Relaxed surfaces of TaTe3 (Cmcm)

Miller indices refer to the conventional cell with roughly a = 3.7 Å, b = 13.9 Å, c = 8.7 Å. A slab's termination, or an adsorbate's site, needn't be the most stable one. Unless it was free, the lattice is the bulk crystal's, which may come from another functional.

A (010) slab (4 Ta and 12 Te atoms), relaxed in RPBE:
16
Lattice="3.6187 0 0 0 8.7453 0 0 0 26.2729" pbc="T T F"
Te 0 6.559 6.086
Te 1.809 0.571 6.954
Te 1.809 3.801 6.954
Ta 1.809 6.559 8.231
Ta 0 2.186 8.536
Te 0 4.944 9.812
Te 0 8.174 9.812
Te 1.809 2.186 10.681
Te 1.809 6.559 15.592
Te 0 0.571 16.461
Te 0 3.802 16.461
Ta 0 6.559 17.737
Ta 1.809 2.186 18.042
Te 1.809 4.944 19.319
Te 1.809 8.174 19.319
Te 0 2.186 20.187

A (010) slab with H added as an adsorbate (1 H, 8 Ta and 24 Te atoms), relaxed in RPBE with the first 22 atoms held:
33
Lattice="7.2374 0 0 0 8.7453 0 0 0 26.2729" pbc="T T F"
Te 0 6.559 4.836
Te 3.619 6.559 4.836
Te 1.809 0.571 5.704
Te 5.428 0.571 5.704
Te 1.809 3.801 5.704
Te 5.428 3.801 5.704
Ta 1.809 6.559 6.981
Ta 5.428 6.559 6.981
Ta 0 2.186 7.286
Ta 3.619 2.186 7.286
Te 0 4.944 8.562
Te 3.619 4.944 8.562
Te 0 8.174 8.562
Te 3.619 8.174 8.562
Te 1.809 2.186 9.431
Te 5.428 2.186 9.431
Te 1.809 6.559 14.342
Te 5.428 6.559 14.342
Te 0 0.571 15.211
Te 3.619 0.571 15.211
Te 0 3.802 15.211
Te 3.619 3.802 15.211
Ta 0 6.554 16.465
Ta 3.619 6.56 16.49
Ta 1.807 2.187 16.822
Ta 5.43 2.187 16.822
Te 1.823 4.934 18.018
Te 5.415 4.934 18.018
Te 1.815 8.167 18.041
Te 5.423 8.167 18.042
Te 3.619 2.185 18.982
Te 0 2.051 19.081
H 0.001 3.673 19.651

A (010) slab with H added as an adsorbate (1 H, 8 Ta and 24 Te atoms), relaxed in RPBE with the first 22 atoms held:
33
Lattice="7.2374 0 0 0 8.7453 0 0 0 26.2729" pbc="T T F"
Te 0 6.559 4.836
Te 3.619 6.559 4.836
Te 1.809 0.571 5.704
Te 5.428 0.571 5.704
Te 1.809 3.801 5.704
Te 5.428 3.801 5.704
Ta 1.809 6.559 6.981
Ta 5.428 6.559 6.981
Ta 0 2.186 7.286
Ta 3.619 2.186 7.286
Te 0 4.944 8.562
Te 3.619 4.944 8.562
Te 0 8.174 8.562
Te 3.619 8.174 8.562
Te 1.809 2.186 9.431
Te 5.428 2.186 9.431
Te 1.809 6.559 14.342
Te 5.428 6.559 14.342
Te 0 0.571 15.211
Te 3.619 0.571 15.211
Te 0 3.802 15.211
Te 3.619 3.802 15.211
Ta 0 6.555 16.477
Ta 3.619 6.572 16.46
Ta 1.807 2.171 16.811
Ta 5.43 2.171 16.811
Te 1.675 4.854 18.134
Te 5.562 4.854 18.134
H 3.619 5.671 18.112
Te 1.808 8.173 18.077
Te 5.43 8.173 18.077
Te 0 2.171 18.973
Te 3.619 2.171 18.976

A (010) slab with OH added as an adsorbate (1 H, 1 O, 8 Ta and 24 Te atoms), relaxed in RPBE with the first 22 atoms held:
34
Lattice="7.2374 0 0 0 8.7453 0 0 0 26.2729" pbc="T T F"
Te 0 6.559 4.836
Te 3.619 6.559 4.836
Te 1.809 0.571 5.704
Te 5.428 0.571 5.704
Te 1.809 3.801 5.704
Te 5.428 3.801 5.704
Ta 1.809 6.559 6.981
Ta 5.428 6.559 6.981
Ta 0 2.186 7.286
Ta 3.619 2.186 7.286
Te 0 4.944 8.562
Te 3.619 4.944 8.562
Te 0 8.174 8.562
Te 3.619 8.174 8.562
Te 1.809 2.186 9.431
Te 5.428 2.186 9.431
Te 1.809 6.559 14.342
Te 5.428 6.559 14.342
Te 0 0.571 15.211
Te 3.619 0.571 15.211
Te 0 3.802 15.211
Te 3.619 3.802 15.211
Ta 0 6.562 16.465
Ta 3.618 6.555 16.484
Ta 1.802 2.181 16.827
Ta 5.436 2.18 16.839
Te 1.803 4.939 18.048
Te 5.434 4.942 18.048
Te 1.806 8.174 18.018
Te 5.428 8.171 18.015
Te 3.614 2.176 18.986
Te 7.234 2.411 19.074
O 7.165 0.699 20.257
H 0.292 0.984 21.116

A (010) slab with OH added as an adsorbate (1 H, 1 O, 8 Ta and 24 Te atoms), relaxed in RPBE with the first 22 atoms held:
34
Lattice="7.2374 0 0 0 8.7453 0 0 0 26.2729" pbc="T T F"
Te 0 6.559 4.836
Te 3.619 6.559 4.836
Te 1.809 0.571 5.704
Te 5.428 0.571 5.704
Te 1.809 3.801 5.704
Te 5.428 3.801 5.704
Ta 1.809 6.559 6.981
Ta 5.428 6.559 6.981
Ta 0 2.186 7.286
Ta 3.619 2.186 7.286
Te 0 4.944 8.562
Te 3.619 4.944 8.562
Te 0 8.174 8.562
Te 3.619 8.174 8.562
Te 1.809 2.186 9.431
Te 5.428 2.186 9.431
Te 1.809 6.559 14.342
Te 5.428 6.559 14.342
Te 0 0.571 15.211
Te 3.619 0.571 15.211
Te 0 3.802 15.211
Te 3.619 3.802 15.211
Ta 3.651 6.579 16.473
Ta 7.208 6.579 16.48
Ta 1.808 2.122 16.821
Ta 5.427 2.18 16.807
Te 1.81 4.85 17.794
Te 5.432 4.947 18.115
Te 1.806 8.156 18.092
Te 5.43 8.161 18.111
Te 3.637 2.123 18.97
Te 7.217 2.12 18.964
O 1.726 5.185 19.811
H 2.648 5.141 20.13

A (010) slab with H added as an adsorbate (1 H, 8 Ta and 24 Te atoms), relaxed in r2SCAN with the first 16 atoms held:
33
Lattice="7.2374 0 0 0 8.7453 0 0 0 26.1738" pbc="T T F"
Te 0 6.559 6.084
Te 3.619 6.559 6.084
Te 1.809 0.577 6.954
Te 5.428 0.577 6.954
Te 1.809 3.796 6.954
Te 5.428 3.796 6.954
Ta 1.809 6.559 8.202
Ta 5.428 6.559 8.202
Ta 0 2.186 8.495
Ta 3.619 2.186 8.495
Te 0 4.959 9.745
Te 3.619 4.959 9.745
Te 0 8.159 9.745
Te 3.619 8.159 9.745
Te 1.809 2.186 10.61
Te 5.428 2.186 10.61
Te 1.834 6.562 13.024
Te 5.404 6.562 13.024
Te 3.619 0.621 13.938
Te 0 0.584 13.984
Te 0 3.802 13.993
Te 3.619 3.759 13.95
Ta 0 6.569 15.133
Ta 3.619 6.563 15.163
Ta 1.811 2.19 15.535
Ta 5.426 2.19 15.535
Te 1.816 4.97 16.691
Te 5.422 4.97 16.691
Te 1.823 8.176 16.665
Te 5.414 8.176 16.665
Te 3.619 2.189 17.67
Te 0 2.328 17.769
H 0 0.729 18.324

A (010) slab with H added as an adsorbate (1 H, 8 Ta and 24 Te atoms), relaxed in r2SCAN with the first 16 atoms held:
33
Lattice="7.2374 0 0 0 8.7453 0 0 0 26.1738" pbc="T T F"
Te 0 6.559 6.084
Te 3.619 6.559 6.084
Te 1.809 0.577 6.954
Te 5.428 0.577 6.954
Te 1.809 3.796 6.954
Te 5.428 3.796 6.954
Ta 1.809 6.559 8.202
Ta 5.428 6.559 8.202
Ta 0 2.186 8.495
Ta 3.619 2.186 8.495
Te 0 4.959 9.745
Te 3.619 4.959 9.745
Te 0 8.159 9.745
Te 3.619 8.159 9.745
Te 1.809 2.186 10.61
Te 5.428 2.186 10.61
Te 5.413 6.526 13.07
Te 1.795 6.565 13.051
Te 7.232 0.619 13.949
Te 3.599 0.617 13.953
Te 3.601 3.806 13.966
Te 7.228 3.807 13.964
Ta 0.019 6.562 15.173
Ta 3.571 6.56 15.176
Ta 1.795 2.202 15.519
Ta 5.416 2.253 15.54
Te 5.413 8.273 16.532
Te 1.794 4.971 16.74
Te 5.415 4.99 16.745
Te 1.794 8.166 16.77
Te 0.006 2.251 17.662
Te 3.586 2.256 17.661
H 5.454 7.982 18.192

A (010) slab with N added as an adsorbate (1 N, 8 Ta and 24 Te atoms), relaxed in r2SCAN with the first 16 atoms held:
33
Lattice="7.2374 0 0 0 8.7453 0 0 0 26.1738" pbc="T T F"
Te 0 6.559 6.084
Te 3.619 6.559 6.084
Te 1.809 0.577 6.954
Te 5.428 0.577 6.954
Te 1.809 3.796 6.954
Te 5.428 3.796 6.954
Ta 1.809 6.559 8.202
Ta 5.428 6.559 8.202
Ta 0 2.186 8.495
Ta 3.619 2.186 8.495
Te 0 4.959 9.745
Te 3.619 4.959 9.745
Te 0 8.159 9.745
Te 3.619 8.159 9.745
Te 1.809 2.186 10.61
Te 5.428 2.186 10.61
Te 5.428 6.436 13.076
Te 1.809 6.545 13.081
Te 3.663 0.517 13.92
Te 7.193 0.517 13.92
Te 0.044 3.79 14.085
Te 3.575 3.79 14.085
Ta 3.62 6.541 15.222
Ta 7.236 6.541 15.222
Ta 1.809 2.021 15.381
Ta 5.428 2.165 15.499
Te 1.809 8.173 16.683
Te 5.428 4.925 16.775
Te 5.428 8.16 16.811
N 1.809 3.209 17.079
Te 1.809 5.35 17.143
Te 3.649 2.132 17.687
Te 7.208 2.132 17.687

A (010) slab (8 Ta and 24 Te atoms), relaxed in r2SCAN with the first 16 atoms held:
32
Lattice="7.2374 0 0 0 8.7453 0 0 0 26.1738" pbc="T T F"
Te 0 6.559 6.084
Te 3.619 6.559 6.084
Te 1.809 0.577 6.954
Te 5.428 0.577 6.954
Te 1.809 3.796 6.954
Te 5.428 3.796 6.954
Ta 1.809 6.559 8.202
Ta 5.428 6.559 8.202
Ta 0 2.186 8.495
Ta 3.619 2.186 8.495
Te 0 4.959 9.745
Te 3.619 4.959 9.745
Te 0 8.159 9.745
Te 3.619 8.159 9.745
Te 1.809 2.186 10.61
Te 5.428 2.186 10.61
Te 1.81 6.537 13.136
Te 5.428 6.537 13.136
Te 0 0.553 13.982
Te 3.619 0.553 13.982
Te 0 3.766 13.986
Te 3.619 3.767 13.985
Ta 0 6.531 15.251
Ta 3.619 6.531 15.251
Ta 1.809 2.159 15.523
Ta 5.428 2.159 15.523
Te 1.809 4.918 16.794
Te 5.428 4.918 16.794
Te 1.81 8.144 16.792
Te 5.427 8.144 16.792
Te 0 2.151 17.641
Te 3.619 2.154 17.64

A (010) slab with Cl added as an adsorbate (1 Cl, 8 Ta and 24 Te atoms), relaxed in r2SCAN with the first 16 atoms held:
33
Lattice="7.2374 0 0 0 8.7453 0 0 0 26.1738" pbc="T T F"
Te 0 6.559 6.084
Te 3.619 6.559 6.084
Te 1.809 0.577 6.954
Te 5.428 0.577 6.954
Te 1.809 3.796 6.954
Te 5.428 3.796 6.954
Ta 1.809 6.559 8.202
Ta 5.428 6.559 8.202
Ta 0 2.186 8.495
Ta 3.619 2.186 8.495
Te 0 4.959 9.745
Te 3.619 4.959 9.745
Te 0 8.159 9.745
Te 3.619 8.159 9.745
Te 1.809 2.186 10.61
Te 5.428 2.186 10.61
Te 1.834 6.558 13.01
Te 5.404 6.558 13.01
Te 3.619 0.622 13.934
Te 0 0.584 13.977
Te 0 3.802 13.964
Te 3.619 3.762 13.951
Ta 0 6.568 15.122
Ta 3.619 6.563 15.136
Ta 1.804 2.193 15.538
Ta 5.433 2.193 15.538
Te 1.811 8.177 16.639
Te 5.426 8.177 16.639
Te 1.8 4.966 16.698
Te 5.438 4.966 16.698
Te 3.619 2.195 17.672
Te 0 2.459 17.745
Cl 0 0.569 19.341

A (010) slab with Cl added as an adsorbate (1 Cl, 8 Ta and 24 Te atoms), relaxed in r2SCAN with the first 16 atoms held:
33
Lattice="7.2374 0 0 0 8.7453 0 0 0 26.1738" pbc="T T F"
Te 0 6.559 6.084
Te 3.619 6.559 6.084
Te 1.809 0.577 6.954
Te 5.428 0.577 6.954
Te 1.809 3.796 6.954
Te 5.428 3.796 6.954
Ta 1.809 6.559 8.202
Ta 5.428 6.559 8.202
Ta 0 2.186 8.495
Ta 3.619 2.186 8.495
Te 0 4.959 9.745
Te 3.619 4.959 9.745
Te 0 8.159 9.745
Te 3.619 8.159 9.745
Te 1.809 2.186 10.61
Te 5.428 2.186 10.61
Te 5.428 6.548 13.051
Te 1.809 6.615 13.054
Te 3.628 0.535 13.957
Te 7.228 0.535 13.957
Te 0.004 3.754 13.983
Te 3.614 3.754 13.983
Ta 3.646 6.54 15.173
Ta 7.21 6.54 15.173
Ta 1.809 2.084 15.523
Ta 5.428 2.14 15.512
Te 1.809 4.827 16.485
Te 5.428 4.925 16.786
Te 1.809 8.114 16.761
Te 5.428 8.106 16.785
Te 3.639 2.055 17.638
Te 7.217 2.055 17.638
Cl 1.809 5.172 18.922

A (010) slab with S added as an adsorbate (1 S, 8 Ta and 24 Te atoms), relaxed in r2SCAN with the first 16 atoms held:
33
Lattice="7.2374 0 0 0 8.7453 0 0 0 26.1738" pbc="T T F"
Te 0 6.559 6.084
Te 3.619 6.559 6.084
Te 1.809 0.577 6.954
Te 5.428 0.577 6.954
Te 1.809 3.796 6.954
Te 5.428 3.796 6.954
Ta 1.809 6.559 8.202
Ta 5.428 6.559 8.202
Ta 0 2.186 8.495
Ta 3.619 2.186 8.495
Te 0 4.959 9.745
Te 3.619 4.959 9.745
Te 0 8.159 9.745
Te 3.619 8.159 9.745
Te 1.809 2.186 10.61
Te 5.428 2.186 10.61
Te 1.839 6.584 13.034
Te 5.394 6.53 13.06
Te 3.661 0.629 14.044
Te 0.035 0.652 13.957
Te 3.592 3.806 13.994
Te 0.008 3.855 14.024
Ta 0.037 6.617 15.136
Ta 3.591 6.555 15.193
Ta 1.799 2.197 15.59
Ta 5.446 2.314 15.557
Te 5.477 8.375 16.55
Te 1.815 8.185 16.696
Te 1.774 4.965 16.766
Te 5.448 5.052 16.75
Te 3.61 2.279 17.707
Te 7.175 2.293 17.843
S 6.499 0.122 18.826

A (010) slab with S added as an adsorbate (1 S, 8 Ta and 24 Te atoms), relaxed in r2SCAN with the first 16 atoms held:
33
Lattice="7.2374 0 0 0 8.7453 0 0 0 26.1738" pbc="T T F"
Te 0 6.559 6.084
Te 3.619 6.559 6.084
Te 1.809 0.577 6.954
Te 5.428 0.577 6.954
Te 1.809 3.796 6.954
Te 5.428 3.796 6.954
Ta 1.809 6.559 8.202
Ta 5.428 6.559 8.202
Ta 0 2.186 8.495
Ta 3.619 2.186 8.495
Te 0 4.959 9.745
Te 3.619 4.959 9.745
Te 0 8.159 9.745
Te 3.619 8.159 9.745
Te 1.809 2.186 10.61
Te 5.428 2.186 10.61
Te 1.838 6.589 13.073
Te 5.4 6.589 13.073
Te 0 3.817 13.925
Te 3.619 3.865 13.949
Te 0 0.629 14.048
Te 3.619 0.665 13.969
Ta 0 6.544 15.125
Ta 3.619 6.589 15.254
Ta 1.838 2.279 15.509
Ta 5.399 2.279 15.509
Te 1.788 4.941 16.721
Te 5.45 4.941 16.721
Te 1.62 8.37 16.663
Te 5.618 8.37 16.663
Te 3.619 2.324 17.67
Te 0 2.352 17.679
S 3.619 7.296 17.7

A (010) slab with S added as an adsorbate (1 S, 8 Ta and 24 Te atoms), relaxed in r2SCAN with the first 16 atoms held:
33
Lattice="7.2374 0 0 0 8.7453 0 0 0 26.1738" pbc="T T F"
Te 0 6.559 6.084
Te 3.619 6.559 6.084
Te 1.809 0.577 6.954
Te 5.428 0.577 6.954
Te 1.809 3.796 6.954
Te 5.428 3.796 6.954
Ta 1.809 6.559 8.202
Ta 5.428 6.559 8.202
Ta 0 2.186 8.495
Ta 3.619 2.186 8.495
Te 0 4.959 9.745
Te 3.619 4.959 9.745
Te 0 8.159 9.745
Te 3.619 8.159 9.745
Te 1.809 2.186 10.61
Te 5.428 2.186 10.61
Te 1.834 6.567 12.99
Te 5.403 6.567 12.99
Te 3.619 3.801 13.926
Te 0 0.622 13.951
Te 3.619 0.643 13.974
Te 0 3.824 13.972
Ta 0 6.602 15.084
Ta 3.619 6.592 15.136
Ta 1.805 2.229 15.521
Ta 5.433 2.229 15.521
Te 1.792 8.216 16.632
Te 5.446 8.216 16.632
Te 1.814 5 16.679
Te 5.424 5 16.679
Te 3.619 2.23 17.648
Te 0 2.381 17.828
S 0 0.445 19.11

A (010) slab (4 Ta and 12 Te atoms), relaxed in r2SCAN+rVV10:
16
Lattice="3.6408 0 0 0 8.7173 0 0 0 26.2323" pbc="T T F"
Te 0 6.538 7.472
Te 1.82 0.569 8.338
Te 1.82 3.79 8.338
Ta 1.82 6.538 9.583
Ta 0 2.179 9.865
Te 0 4.939 11.111
Te 0 8.137 11.111
Te 1.82 2.179 11.972
Te 1.82 6.538 14.26
Te 0 0.58 15.121
Te 0 3.778 15.121
Ta 0 6.538 16.367
Ta 1.82 2.179 16.65
Te 1.82 4.927 17.894
Te 1.82 8.149 17.894
Te 0 2.179 18.76
